Relaxed surfaces of Ra6ThO8 (Fm-3m)

Miller indices refer to the conventional cell with roughly a = 11.3 Å. A slab's termination, or an adsorbate's site, needn't be the most stable one. Unless it was free, the lattice is the bulk crystal's, which may come from another functional.

A (100) slab (16 O, 12 Ra and 2 Th atoms), relaxed in r2SCAN with the first 15 atoms held:
30
Lattice="7.9876 0 0 0 7.9876 0 0 0 24.8675" pbc="T T F"
Ra 3.994 0 11.259
O 2.333 2.333 11.259
O 5.655 2.333 11.259
Ra 0 3.994 11.259
Th 3.994 3.994 11.259
O 2.333 5.655 11.259
O 5.655 5.655 11.259
O 3.994 3.994 13.608
O 3.994 0 14.083
Ra 1.997 1.997 14.083
Ra 5.991 1.997 14.083
O 0 3.994 14.083
Ra 1.997 5.991 14.083
Ra 5.991 5.991 14.083
O 0 0 14.559
O 0 0 8.436
Ra 1.946 1.946 8.537
Ra 6.042 1.946 8.537
Ra 1.946 6.042 8.537
Ra 6.042 6.042 8.537
O 3.994 0 8.619
O 0 3.994 8.619
O 3.994 3.994 8.911
O 1.616 1.616 16.742
O 6.372 1.616 16.742
O 1.616 6.372 16.742
O 6.372 6.372 16.742
Th 0 0 16.788
Ra 3.994 0 16.941
Ra 0 3.994 16.941

A (111) slab (32 O, 24 Ra and 4 Th atoms), relaxed in r2SCAN with the first 22 atoms held:
60
Lattice="7.9876 0 0 0 13.835 0 0 0 28.9638" pbc="T T F"
O 0 2.694 12.577
O 1.661 5.571 12.577
O 6.327 5.571 12.577
O 3.994 9.611 12.577
O 2.333 12.488 12.577
O 5.655 12.488 12.577
O 3.994 2.306 12.851
O 0 9.223 12.851
Ra 3.994 0 14.482
Ra 1.997 3.459 14.482
Ra 5.991 3.459 14.482
Ra 0 6.918 14.482
Ra 1.997 10.376 14.482
Ra 5.991 10.376 14.482
O 0 4.612 16.112
O 3.994 11.529 16.112
O 2.333 1.347 16.387
O 5.655 1.347 16.387
O 3.994 4.224 16.387
O 1.661 8.264 16.387
O 6.327 8.264 16.387
O 0 11.141 16.387
Ra 0.087 2.462 8.18
Ra 6.109 6.054 8.222
Ra 5.72 12.681 8.232
O 7.571 0.325 9.331
O 6.436 3.835 9.567
O 4.362 6.716 9.724
O 1.55 3.408 9.929
O 7.809 6.591 9.946
O 5.783 10.844 9.852
O 4.16 13.548 9.969
O 2.223 10.51 10.172
Ra 2.092 8.023 10.826
Ra 3.927 4.534 11.104
Ra 2.032 1.025 11.18
Ra 0.067 11.484 11.215
Th 3.955 11.481 11.224
Th 0.006 4.649 11.267
Ra 5.965 8.134 11.34
Ra 6.049 1.044 11.442
Ra 2.055 5.873 17.522
Ra 1.971 12.618 17.623
Th 4 2.269 17.697
Ra 4.061 9.268 17.749
Th 7.949 9.271 17.74
Ra 6.026 5.893 17.784
Ra 7.921 2.384 17.86
Ra 6.085 12.73 18.138
O 6.216 10.243 18.792
O 3.815 0.327 19.018
O 5.544 3.509 19.034
O 0.166 7.204 18.995
O 1.789 9.908 19.112
O 0.368 0.202 19.239
O 2.442 3.083 19.396
O 3.577 6.592 19.633
Ra 2.115 0.863 20.742
Ra 1.726 8.071 20.732
Ra 4.081 4.456 20.783

A (110) slab (24 O, 18 Ra and 3 Th atoms), relaxed in r2SCAN:
45
Lattice="7.9876 0 0 0 11.2962 0 0 0 27.9015" pbc="T T F"
Ra 6.269 2.834 8.253
Ra 1.718 8.462 8.253
O 6.259 0.458 8.505
O 1.729 10.838 8.505
Ra 3.994 0 9.773
Th 0 0 9.951
O 4.345 2.967 9.956
O 3.642 8.329 9.956
O 7.847 2.378 10.136
O 0.14 8.918 10.136
Ra 3.994 5.648 10.193
O 1.627 0.189 11.643
O 6.36 11.108 11.643
Ra 1.92 2.859 11.728
Ra 6.067 8.437 11.728
Ra 5.881 2.6 12.155
O 5.606 5.608 12.224
O 2.382 5.688 12.224
Ra 2.107 8.696 12.155
Ra 0 0 13.951
O 0 2.874 13.951
O 3.994 3.342 13.951
Ra 0 5.648 13.951
Th 3.994 5.648 13.951
O 3.994 7.954 13.951
O 0 8.422 13.951
Ra 2.107 2.6 15.746
O 2.382 5.608 15.677
O 5.606 5.688 15.677
Ra 5.881 8.696 15.746
Ra 6.067 2.859 16.173
Ra 1.92 8.437 16.173
O 6.36 0.189 16.259
O 1.627 11.108 16.259
Ra 3.994 5.648 17.709
O 0.14 2.378 17.766
O 7.847 8.918 17.766
O 3.642 2.967 17.945
O 4.345 8.329 17.945
Th 0 0 17.951
Ra 3.994 0 18.129
O 1.729 0.458 19.397
O 6.259 10.838 19.397
Ra 1.718 2.834 19.648
Ra 6.269 8.462 19.648

A (210) slab (40 O, 30 Ra and 5 Th atoms), relaxed in r2SCAN with the first 29 atoms held:
75
Lattice="11.2962 0 0 -5.6481 12.6296 0 0 0 27.9243" pbc="T T F"
Ra 2.824 3.789 11.961
Ra 8.472 3.789 11.961
O -2.349 10.104 11.961
Th 0 10.104 11.961
O 2.349 10.104 11.961
O 0 3.576 12.387
O 0 12.204 13.012
Ra 2.824 0 13.224
Ra 8.472 0 13.224
O -2.824 6.315 13.224
Ra 0 6.315 13.224
O 2.824 6.315 13.224
Ra 5.648 6.315 13.224
O 0 0.425 13.437
O 0 9.053 14.062
Th 0 2.526 14.487
O 2.349 2.526 14.487
O 8.947 2.526 14.487
Ra -2.824 8.841 14.487
Ra 2.824 8.841 14.487
O 5.648 8.628 14.912
O 0 4.627 15.538
Ra 2.824 5.052 15.75
Ra 8.472 5.052 15.75
O -2.824 11.367 15.75
Ra 0 11.367 15.75
O 2.824 11.367 15.75
Ra 5.648 11.367 15.75
O 5.648 5.477 15.963
Ra 5.648 8.922 8.136
Ra 2.512 2.905 8.189
Ra 8.784 2.905 8.189
Ra 0 9.034 8.264
O 0 2.658 8.536
O 5.648 2.96 8.457
O -2.785 9.057 8.454
O 2.785 9.057 8.454
O 5.648 11.097 9.328
O 3.346 4.933 9.535
Th 5.648 4.925 9.462
O 7.951 4.933 9.535
Ra -3.022 11.294 9.62
Ra 3.022 11.294 9.62
O 0 11.102 9.817
O 5.648 7.131 10.16
Ra 5.648 1.209 10.466
O 2.824 1.459 10.454
O 8.473 1.459 10.454
Ra -2.78 7.46 10.506
Ra 2.78 7.46 10.506
Ra 0 1.213 10.645
O 0 8.069 10.763
O 5.648 4.06 11.51
O 0 1.429 16.59
Ra 2.796 1.37 17.112
Ra 8.501 1.37 17.112
O -3.271 7.62 17.124
O 3.271 7.62 17.124
Th 5.648 7.606 17.077
O 5.648 1.064 17.534
O 5.648 9.774 17.896
O 2.807 4.048 18.21
Ra 5.648 3.953 18.229
O 8.489 4.048 18.21
Ra 0 3.666 18.328
Ra -2.93 10.169 18.273
Ra 2.93 10.169 18.273
O 0 10.62 18.374
O 5.648 6.358 18.982
O -2.166 12.501 19.227
O 2.166 12.501 19.227
O 0 5.934 19.375
Ra -2.554 6.335 19.378
Ra 2.554 6.335 19.378
Th 0 12.51 19.379
